Relaxed structures: amorphous Si57Al24Zr19 oxide

A learned potential made each cell by melting and quenching, and DFT then relaxed it at 0 K.

A cell of the glass, with its volume free (Al8O66Si20Zr7), relaxed in r2SCAN+rVV10:
101
Lattice="11.2473 0 0 0 11.2473 0 0 0 11.2473" pbc="T T T"
O 5.079 3.964 0.021
O 5.621 6.494 0.2
Zr 9.073 3.461 0.492
O 7.269 2.651 0.679
O 6.969 8.787 0.788
Al 1.248 2.962 0.859
Si 1.57 11.098 1.189
Si 5.881 3.262 1.258
O 2.696 3.862 1.333
O 10.865 3.223 1.424
O 9.839 6.981 1.472
O 2.922 10.289 1.481
O 1.834 1.441 1.601
Zr 5.909 7.627 1.834
O 3.762 7.36 2.045
O 4.889 2.272 2.068
O 0.447 10.496 2.227
O 6.28 4.424 2.342
Zr 2.62 5.646 2.274
O 1.023 6.735 2.289
O 8.845 4.311 2.38
Al 3.199 8.959 2.488
O 7.375 6.686 2.716
Si 10.72 6.958 2.806
Zr 3.212 2.636 3.037
Si 7.587 5.116 3.009
O 4.732 9.306 3.326
O 1.437 3.899 3.361
O 10.589 8.416 3.517
O 3.919 4.692 3.649
Si 0.3 9.68 3.596
Zr 10.735 3.819 3.654
O 10.257 1.817 3.87
O 10.428 5.803 3.86
O 1.864 8.972 3.859
O 3.307 0.039 4.462
O 7.79 4.976 4.609
O 2.947 6.722 4.645
Si 4.485 10.108 4.736
O 8.436 0.075 4.832
O 11.043 10.66 4.761
Si 9.917 0.606 4.851
O 3.564 2.495 4.999
Si 4.114 5.603 5
O 5.583 6.293 4.979
Si 2.416 8.144 5.268
O 5.772 10.749 5.345
Si 3.029 1.147 5.665
O 11.118 3.663 5.691
Si 6.958 5.785 5.734
O 3.688 9.032 5.711
Al 7.065 0.532 5.77
O 6.666 2.215 5.842
O 1.451 1.407 5.98
O 1.223 7.922 6.265
O 10.166 1.275 6.43
O 7.672 7.037 6.43
Si 0.234 2.339 6.453
O 3.911 5.05 6.474
O 6.691 4.727 6.89
O 3.685 0.576 6.985
Si 6.611 3.126 7.16
O 7.58 0.258 7.521
O 6.524 9.137 7.516
Si 7.653 7.974 7.739
Al 0.81 7.26 7.805
O 9.165 8.657 7.752
O 5.135 3.064 7.873
Si 4.106 4.333 7.926
O 10.948 5.895 8.038
O 0.284 2.538 8.101
O 7.895 2.785 8.105
O 2.624 3.825 8.248
Zr 9.275 1.38 8.427
Si 6.655 10.482 8.429
Si 3.684 0.095 8.54
O 2.201 6.788 8.746
O 0.331 8.765 8.815
O 2.85 9.996 8.757
O 5.257 11.137 8.86
Si 10.014 9.255 8.988
Al 1.917 2.514 9.067
O 4.674 5.362 9.073
O 10.023 10.861 9.051
O 7.384 7.393 9.223
Zr 10.935 4.475 9.336
O 2.98 1.252 9.411
O 7.52 10.161 9.739
Al 1.633 9.603 9.895
O 9.727 2.63 9.981
Si 2.017 6.794 10.333
O 1.119 3.309 10.401
O 9.545 8.377 10.369
Al 7.665 8.603 10.484
O 9.448 5.184 10.614
O 0.511 6.113 10.625
Si 4.693 5.424 10.686
O 1.062 10.902 10.927
O 1.986 8.262 10.96
O 3.118 5.862 11.125
Al 10.151 6.796 11.077

A cell of the glass, with its volume free (Al8O64Si20Zr6), relaxed in r2SCAN+rVV10:
98
Lattice="11.0615 0 0 0 11.0615 0 0 0 11.0615" pbc="T T T"
Si 7.999 1.652 0.176
O 7.849 11.056 0.324
O 0.766 3.26 0.377
O 5.191 6.276 0.408
O 4.959 10.842 0.681
Si 3.669 0.731 0.842
O 9.249 2.428 0.803
O 0.19 10.19 0.83
O 3.062 4.78 0.91
O 6.641 1.909 1.116
O 0.513 5.989 1.072
Si 5.387 3.024 1.161
O 7.61 6.202 1.287
Al 6.42 0.014 1.536
O 4.129 2.123 1.588
O 2.293 8.02 1.701
O 2.607 0.113 1.868
Zr 1.384 4.491 1.865
Al 5.99 6.108 2.022
O 5.798 4.115 2.271
Zr 1.413 9.739 2.326
Si 9.576 2.428 2.45
O 9.508 0.794 2.62
O 4.611 6.895 2.869
Si 3.079 7.297 2.924
O 11.044 3.082 2.97
O 8.42 3.265 3.135
O 6.619 10.82 3.17
O 2.142 6.031 3.521
Al 6.966 3.976 3.667
O 6.873 5.723 3.685
O 2.827 8.64 3.949
O 0.307 10.421 3.897
O 7.316 8.234 4.042
Si 9.999 0.212 4.066
Al 7.228 9.89 4.46
Al 0.342 2.678 4.806
Si 7.283 6.838 4.789
O 10.068 1.583 4.899
O 8.93 10.357 4.863
O 6.361 3.313 5.114
O 1.469 4.049 5.101
O 1.638 1.511 5.335
Al 1.729 5.828 5.342
O 8.717 6.361 5.388
Si 3.082 8.669 5.569
O 0.258 6.608 5.783
O 3.056 7.04 5.916
O 6.161 6.806 5.958
O 4.512 9.195 6.037
O 4.058 2.62 6.228
O 1.932 9.544 6.24
O 6.956 10.061 6.218
Al 1.417 0.09 6.362
Si 9.875 6.819 6.428
Si 5.552 3.166 6.472
Zr 2.239 2.944 6.791
O 0.015 2.83 6.872
O 9.556 8.359 6.88
O 10.838 0.107 7.085
Zr 8.837 10.132 7.068
O 2.426 5.103 7.233
Zr 4.719 6.366 7.162
O 5.381 4.524 7.338
O 6.289 2.05 7.453
O 8.816 1.335 7.587
Si 10.452 1.591 7.681
Zr 5.545 9.583 7.74
O 2.219 1.027 7.768
O 9.721 5.948 7.787
O 8.2 3.84 7.886
Si 7.671 2.364 8.18
O 5.23 7.771 8.403
O 7.435 10.083 8.633
O 4.095 10.545 8.676
Si 8.934 4.983 8.789
Si 2.126 5.113 8.839
O 1.626 3.544 8.999
Si 2.741 0.218 9.118
O 10.818 1.769 9.272
O 3.598 5.452 9.441
O 0.982 5.96 9.514
O 1.457 10.382 9.473
O 9.876 9.925 9.614
O 10.059 4.199 9.686
O 7.773 5.695 9.673
O 7.64 2.085 9.762
Si 0.237 3.187 9.937
Al 8.219 9.738 10.168
Si 0.264 9.727 10.34
O 3.047 1.12 10.441
O 0.763 8.201 10.437
Si 0.206 6.743 10.727
O 9.687 6.835 10.695
O 7.578 8.279 10.743
O 5.134 3.726 10.794
Si 4.266 5.142 10.921
Si 8.064 6.752 10.929

A cell of the glass, with its volume free (Al8O64Si19Zr7), relaxed in r2SCAN+rVV10:
98
Lattice="11.1002 0 0 0 11.1002 0 0 0 11.1002" pbc="T T T"
O 7.813 5.478 0.082
O 5.133 5.703 0.235
Si 7.647 9.277 0.175
O 9.164 9.689 0.177
O 1.875 4.896 0.262
Zr 8.943 3.918 0.396
O 4.934 1.523 0.458
O 0.522 7.204 0.525
O 1.153 9.633 0.689
Al 2.455 3.376 0.973
O 10.452 4.924 0.996
Si 0.76 5.734 1.078
Zr 6.13 6.804 1.398
O 10.824 0.271 1.478
O 0.992 2.638 1.565
O 9.332 2.331 1.734
O 6.942 9.057 1.653
Si 5.092 2.314 1.892
O 6.683 2.745 1.902
O 3.896 3.388 1.938
Si 10.877 1.766 2.107
Al 0.797 10.197 2.322
O 1.39 5.884 2.566
O 4.762 7.47 2.693
Al 7.879 1.784 2.764
O 7.415 6.239 2.838
O 7.727 0.059 2.955
O 1.974 0.03 3.201
O 4.901 1.37 3.247
Si 7.174 9.693 3.196
O 10.974 9.276 3.408
O 10.9 1.625 3.729
O 5.711 9.58 3.94
O 8.1 8.56 3.966
Si 1.039 5.862 4.124
O 10.614 5.368 4.209
Si 5.029 8.089 4.162
O 8.282 2.452 4.286
Si 7.583 6.991 4.27
Si 4.533 1.627 4.801
O 1.174 7.379 4.819
O 2.076 4.959 4.929
Zr 1.466 0.536 4.985
O 3.779 3.031 4.994
O 6.118 7.184 4.954
O 3.744 8.099 5.125
Al 0.006 9.034 5.071
O 8.451 6.174 5.334
Zr 9.74 2.013 5.412
O 3.578 0.523 5.607
O 1.298 2.469 5.629
Si 9.801 5.337 5.637
O 5.894 1.606 5.653
O 1.664 9.581 5.725
O 10.7 11.053 5.716
Si 2.456 3.619 5.762
Si 2.319 8.088 5.815
O 8.267 0.34 6.01
O 9.694 3.834 6.146
O 10.162 8.721 6.525
Si 7.013 1.157 6.661
O 10.696 6.1 6.703
Al 9.439 10.314 6.803
O 2.757 3.989 7.279
O 2.096 7.502 7.29
O 7.727 2.452 7.365
Zr 3.544 11.013 7.687
O 6.378 0.171 7.815
O 1.606 0.565 7.778
O 10.092 1.585 7.789
O 3.933 9.175 8.055
Zr 10.787 7.331 8.212
O 8.653 10.057 8.337
Si 0.491 1.428 8.637
Si 8.794 2.289 8.6
Al 3.277 7.608 8.654
O 0.823 2.958 8.925
O 3.774 5.915 8.931
O 6.598 5.955 8.895
Si 7.461 10.896 9.021
O 4.219 1.063 9.071
Zr 2.07 4.507 9.098
O 0.853 6.044 9.132
O 9.125 6.853 9.159
O 8.095 1.194 9.585
O 5.384 3.435 9.614
O 9.145 3.515 9.57
Al 5.221 5.188 9.648
O 0.211 8.924 9.651
Si 7.751 6.469 9.843
O 0.017 0.633 9.929
Si 4.463 2.235 10.158
O 2.721 8.075 10.234
O 6.752 10.21 10.29
O 3.002 2.918 10.445
O 7.218 7.769 10.758
Si 1.271 8.349 10.777
Al 10.738 10.389 10.916

A cell of the glass, with its volume free (Al8O64Si20Zr6), relaxed in r2SCAN+rVV10:
98
Lattice="10.9318 0 0 0 10.9318 0 0 0 10.9318" pbc="T T T"
O 9.361 3.441 0.064
Si 6.133 5.717 0.091
O 6.533 7.29 0.19
O 9.672 5.983 0.548
O 7.307 4.817 0.682
Zr 2.803 5.772 0.708
Al 10.772 0.568 0.836
O 1.702 4.191 0.89
Al 10.473 7.405 0.937
Si 8.89 4.65 0.978
Si 6.938 8.678 0.95
O 3.978 0.311 1.086
O 4.888 5.462 1.153
O 1.317 7.182 1.218
Si 4.415 1.832 1.319
O 8.541 8.584 1.337
O 1.827 9.765 1.337
O 0.863 1.767 1.513
O 3.666 7.987 1.798
Si 1.734 2.983 1.993
O 5.828 2.175 2.07
Si 2.123 8.399 2.079
O 3.318 2.622 2.227
O 10.124 10.554 2.153
O 6.219 8.926 2.347
O 9.079 4.394 2.594
Si 9.323 9.265 2.627
O 10.316 7.916 2.68
O 2.992 5.535 2.761
Al 4.764 8.507 3.1
Zr 5.066 5.237 3.443
O 1.367 3.619 3.473
Si 6.151 1.879 3.625
O 1.731 8.161 3.65
O 7.071 5.689 3.654
O 7.643 1.403 3.878
Si 2.298 4.803 4.036
Si 8.543 5.074 3.98
O 5.006 0.899 4.13
O 4.699 7.06 4.145
Al 0.212 7.237 4.1
O 8.731 9.568 4.071
O 3.963 9.49 4.334
O 10.694 1.78 4.449
O 5.984 3.359 4.44
O 2.407 0.732 4.576
O 9.769 6.003 4.59
Zr 9.174 0.512 4.793
O 3.673 4.558 4.848
O 1.353 5.907 4.782
Si 3.866 0.097 4.934
Si 1 1.144 5.293
O 8.326 4.072 5.299
Zr 3.15 7.686 5.577
O 0.165 10.658 5.58
O 10.909 7.888 5.745
Si 6.873 3.571 5.856
O 4.264 0.119 6.498
Al 0.57 9.314 6.533
O 1.344 1.925 6.635
O 6.848 2.141 6.555
Zr 10.843 5.967 6.585
O 2.28 9.296 6.572
O 8.774 0.557 6.751
O 4.463 8.053 6.831
O 6.254 4.648 6.895
O 1.858 6.777 7.172
Si 7.652 1.275 7.68
O 1.113 4.565 7.658
O 3.834 5.112 7.653
Zr 3.886 9.721 7.926
O 9.856 6.676 8.048
Al 1.136 2.799 8.096
Si 2.377 5.562 8.145
Si 5.231 4.468 8.163
O 10.923 9.336 8.217
O 6.727 0.17 8.413
O 5.013 2.872 8.398
O 8.122 2.303 8.841
Al 9.592 8.18 8.844
O 10.649 2.477 8.929
O 8.061 8.847 8.859
O 5.352 9.032 9.041
O 2.516 2.876 9.108
Si 6.776 9.724 9.276
O 3.624 0.522 9.375
Si 3.906 2.155 9.373
O 5.717 5.269 9.509
O 2.41 9.176 9.58
O 2.441 5.966 9.688
Si 0.813 9.472 9.658
Si 9.395 2.265 9.877
O 10.645 8.417 10.372
O 0.918 10.928 10.366
O 9.429 0.903 10.721
O 4.481 2.593 10.829
O 6.824 9.945 10.892
Al 2.771 10.597 10.914

A cell of the glass, with its volume free (Al8O64Si19Zr7), relaxed in r2SCAN+rVV10:
98
Lattice="10.7459 0 0 0 10.7459 0 0 0 10.7459" pbc="T T T"
O 1.382 3.922 0.337
O 5.475 10.045 0.3
Al 4.325 0.701 0.527
Al 9.162 5.534 0.494
O 2.683 1.583 0.633
O 4.959 7.736 0.625
Al 9.268 2.294 0.76
Si 1.214 6.203 0.895
O 1.119 7.856 0.907
O 7.615 5.475 1.242
O 10.554 5.744 1.528
O 5.368 1.618 1.556
Al 0.204 9.224 1.577
Zr 4.521 6.01 1.748
O 2.522 5.737 1.765
Al 4.968 9.076 1.894
O 3.672 10.301 1.919
Zr 2.309 3.15 1.961
O 9.323 8.721 1.978
O 9.923 2.642 2.325
O 4.238 3.825 2.326
O 6.604 9.025 2.631
Si 5.391 2.67 2.718
Si 7.315 4.95 2.714
O 1.12 10.084 2.742
O 6.847 3.402 2.794
O 4.375 7.805 3.068
Si 8.191 8.951 3.062
Si 2.543 10.728 3.067
O 2.427 1.603 3.199
O 6.07 5.864 3.258
O 8.724 5.012 3.586
Al 10.121 3.697 3.663
O 1.206 4.132 3.782
O 8.538 10.253 3.953
O 7.961 7.631 4.117
O 5.066 2.094 4.224
O 3.213 10.083 4.418
Zr 5.848 7.895 4.482
Al 8.828 6.275 4.854
O 10.421 6.836 4.905
O 3.644 4.068 5.029
Si 2.073 4.478 5.137
O 9.735 3.356 5.303
O 6.536 9.534 5.443
Si 7.908 10.433 5.457
Si 4.768 2.987 5.55
O 1.956 6.024 5.738
O 1.403 8.713 5.676
O 7.713 1.245 5.797
Si 2.38 10.007 5.814
Si 0.796 7.259 5.94
O 1.698 0.703 5.975
O 6.087 3.653 6.097
O 5.67 6.761 6.087
O 7.97 5.47 6.194
Zr 8.074 3.135 6.303
O 9.092 9.808 6.438
O 1.635 3.667 6.459
Al 2.137 2.053 6.92
O 4.118 2.091 6.91
O 3.464 9.736 7.012
Si 6.788 6.21 7.107
O 0.318 6.998 7.481
O 7.657 7.425 7.743
Si 9.755 10.102 7.879
Zr 1.71 5.444 8.046
O 0.616 10.097 8.116
O 2.583 7.521 8.182
O 8.208 2.971 8.258
O 6.405 1.053 8.385
O 3.566 4.914 8.354
O 6.188 5.444 8.39
Si 3.481 8.833 8.353
O 8.988 0.569 8.543
Si 4.942 1.752 8.459
O 1.746 2.005 8.554
O 0.299 4.185 8.637
O 5.018 8.574 8.779
O 9.502 8.793 8.859
Si 7.84 1.593 9.036
O 5.235 3.152 9.175
Si 4.944 4.739 9.171
Si 8.348 7.694 9.161
O 4.034 0.845 9.427
Zr 0.847 8.27 9.466
O 2.632 9.463 9.63
Zr 1.625 0.615 9.868
O 9.236 6.598 9.891
Si 0.211 3.465 10.043
O 1.364 6.231 9.983
O 7.253 8.314 10.162
Si 5.701 8.669 10.228
O 10.712 1.872 10.435
O 7.902 1.655 10.648
O 9.481 3.903 10.683
O 4.836 5.228 10.699
O 0.313 9.954 10.72

A cell of the glass, with its volume free (Al10O67Si20Zr6), relaxed in r2SCAN+rVV10:
103
Lattice="11.014 0 0 0 11.014 0 0 0 11.014" pbc="T T T"
Si 0.518 2.306 0.032
O 1.29 4.932 0.013
Al 6.371 2.619 0.057
Zr 4.417 10.531 0.421
O 7.013 8.998 0.454
Al 8.874 3.452 0.737
O 3.171 6.488 0.932
O 5.157 3.367 1.044
Si 1.732 5.791 1.312
O 7.675 2.336 1.389
O 0.598 6.99 1.534
O 0.883 2.395 1.597
O 9.127 7.981 1.728
O 4.647 8.99 1.738
Si 7.898 9.033 1.834
O 9.436 4.589 1.889
O 3.473 0.277 1.962
O 8.291 10.566 2.117
Si 10.491 7.6 2.478
Si 5.07 3.23 2.616
O 1.84 5.051 2.73
Si 0.415 1.752 3.023
O 6.938 8.596 3.037
O 1.121 0.313 3.06
Zr 7.96 1.176 3.133
O 9.828 1.753 3.076
O 7.565 5.983 3.098
Si 5.305 8.515 3.11
O 3.575 2.961 3.219
Si 8.962 5.225 3.247
Si 2.656 10.851 3.285
O 5.809 1.943 3.421
O 5.03 6.941 3.397
O 10.866 8.866 3.367
O 5.584 4.44 3.571
O 10.137 6.363 3.687
O 2.408 9.294 3.716
Si 6.155 5.906 3.894
Al 2.189 3.933 3.985
O 1.047 2.569 4.28
O 5.014 9.41 4.42
O 8.938 4.202 4.502
Si 1.001 8.99 4.522
O 3.43 0.532 4.578
Al 4.357 2.025 4.689
O 8.127 0.643 5.115
Al 0.168 6.117 5.244
O 1.015 7.578 5.291
O 1.209 4.748 5.379
O 3.227 3.266 5.533
O 6.479 6.128 5.465
O 0.644 10.177 5.534
Zr 4.725 10.425 6.037
Si 9.045 3.992 6.111
O 5.266 1.499 6.163
O 10.123 2.856 6.471
O 3.657 5.773 6.491
Si 8.197 0.107 6.626
Zr 1.047 3.012 6.619
O 9.88 5.496 6.552
O 7.141 9.809 6.67
O 7.673 3.672 6.791
Si 3.684 4.198 6.814
O 3.112 10.066 6.9
Al 1.447 10.522 6.989
Zr 5.477 6.251 7.133
O 5.218 3.978 7.174
Al 6.35 2.604 7.32
O 5.255 8.321 7.269
O 9.522 10.69 7.424
O 7.371 1.111 7.644
O 1.467 1.216 7.579
O 2.676 3.622 7.911
Si 6.417 9.168 7.987
Si 10.475 5.676 8.19
O 0.502 4.433 8.315
O 0.225 7.059 8.263
O 6.609 5.633 8.633
O 0.955 9.989 8.588
O 5.765 10.458 8.769
O 7.269 8.299 9.019
O 9.199 5.496 9.144
O 6.163 2.311 9.198
Si 6.71 0.721 9.336
Al 1.829 0.803 9.342
Al 0.814 8.334 9.33
O 3.399 5.6 9.442
Zr 9.957 10.561 9.439
Al 2.032 4.38 9.489
Si 7.708 5.366 9.749
O 8.16 0.258 9.892
O 1.796 2.596 10.038
O 2.383 8.022 9.984
O 3.19 0.044 10.054
O 10.337 8.842 10.164
O 4.999 7.644 10.292
O 0.36 0.734 10.444
Si 3.476 6.914 10.399
Si 6.616 7.802 10.462
O 7.599 3.973 10.581
O 10.121 2.943 10.711
O 7.418 6.485 10.901
O 5.945 0.791 10.965
